Relaxed crystal structures

MgBO2F (Pbca), relaxed in r2SCAN:
{"group": "Pbca", "cell": {"a": 13.585, "b": 5.555, "c": 4.54}, "sites": [["Mg", "8c", 0.1591, 0.9207, 0.4075], ["B", "8c", 0.0425, 0.1409, 0.9253], ["O", "8c", 0.0766, 0.1693, 0.6223], ["O", "8c", 0.0673, 0.8965, 0.0505], ["F", "8c", 0.2366, 0.8638, 0.7593]]}

MgB2O3F2 (P21), relaxed in r2SCAN:
{"group": "P2_1", "cell": {"a": 7.305, "b": 4.277, "c": 4.546, "beta": 105.72}, "sites": [["Mg", "2a", 0.3849, 0.2, 0.7207], ["B", "2a", 0.0009, 0.0911, 0.1789], ["B", "2a", 0.1709, 0.6286, 0.406], ["O", "2a", 0.0385, 0.4526, 0.1421], ["O", "2a", 0.1714, 0.9561, 0.3686], ["O", "2a", 0.1572, 0.5223, 0.6962], ["F", "2a", 0.368, 0.5141, 0.4001], ["F", "2a", 0.4106, 0.9356, 0.0403]]}

Mg2AlBO4F2 (Pnma), relaxed in r2SCAN:
{"group": "Pbnm", "cell": {"a": 4.39, "b": 9.572, "c": 8.554}, "sites": [["Mg", "8d", 0.9904, 0.6386, 0.4268], ["Al", "4c", 1.0064, 0.9052, 0.25], ["B", "4c", 0.4183, 0.7272, 0.25], ["O", "4c", 0.7445, 0.7349, 0.25], ["O", "4c", 0.2967, 0.5787, 0.25], ["O", "8d", 0.2635, 0.8014, 0.1151], ["F", "8d", 0.7513, 0.9663, 0.0903]]}

MgBeAl2O4F2 (Pnma), relaxed in r2SCAN:
{"group": "Pbnm", "cell": {"a": 4.504, "b": 9.766, "c": 8.125}, "sites": [["Al", "8d", 1.0054, 0.6437, 0.423], ["Mg", "4c", 1.019, 0.906, 0.25], ["Be", "4c", 0.4358, 0.7191, 0.25], ["O", "4c", 0.783, 0.7149, 0.25], ["O", "4c", 0.244, 0.5744, 0.25], ["O", "8d", 0.2735, 0.7901, 0.0875], ["F", "8d", 0.7167, 0.9694, 0.0767]]}

MgAl(PO4)F2 (Pna21), relaxed in r2SCAN:
{"group": "Pbn2_1", "cell": {"a": 4.648, "b": 8.891, "c": 8.584}, "sites": [["Al", "4a", 0.8931, 0.136, 0.083], ["Mg", "4a", 0.8993, 0.1349, 0.4207], ["P", "4a", 0.3948, 0.9437, 0.2503], ["O", "4a", 0.6875, 0.0268, 0.2417], ["O", "4a", 0.4481, 0.7725, 0.2417], ["O", "4a", 0.2044, 0.9974, 0.1125], ["O", "4a", 0.2428, 0.9851, 0.405], ["F", "4a", 0.5953, 0.2514, 0.0709], ["F", "4a", 0.5811, 0.2641, 0.4407]]}

MgBO2F (I-42m), relaxed in r2SCAN:
{"group": "I-42m", "cell": {"a": 3.539, "c": 13.664}, "sites": [["Mg", "4e", 0, 0, 0.1714], ["B", "4c", 0, 0.5, 0], ["O", "8i", 0.2489, 0.2489, 0.4391], ["F", "4d", 0, 0.5, 0.25]]}

MgBO2F (P21/c), relaxed in r2SCAN:
{"group": "P2_1/c", "cell": {"a": 6.883, "b": 5.547, "c": 4.55, "beta": 86.62}, "sites": [["Mg", "4e", 0.3132, 0.9185, 0.3783], ["B", "4e", 0.0852, 0.1408, 0.919], ["O", "4e", 0.1533, 0.1705, 0.6111], ["O", "4e", 0.1324, 0.8954, 0.0387], ["F", "4e", 0.4667, 0.8613, 0.7206]]}

MgBO2F (Cmc21), relaxed in r2SCAN:
{"group": "Cmc2_1", "cell": {"a": 3.086, "b": 16.53, "c": 4.205}, "sites": [["Mg", "4a", 0, 0.6882, 0.524], ["B", "4a", 0, 0.0401, 0.3794], ["O", "4a", 0, 0.0293, 0.0565], ["O", "4a", 0, 0.1168, 0.4905], ["F", "4a", 0, 0.274, 0.5076]]}

MgBO2F (Pca21), relaxed in r2SCAN:
{"group": "Pbc2_1", "cell": {"a": 7.953, "b": 5.545, "c": 4.519}, "sites": [["Mg", "4a", 0.1582, 0.8992, 0.4075], ["B", "4a", 0.3076, 0.1289, 0.9255], ["O", "4a", 0.3101, 0.1634, 0.6098], ["O", "4a", 0.287, 0.9104, 0.0323], ["F", "4a", 0.0065, 0.8624, 0.7417]]}
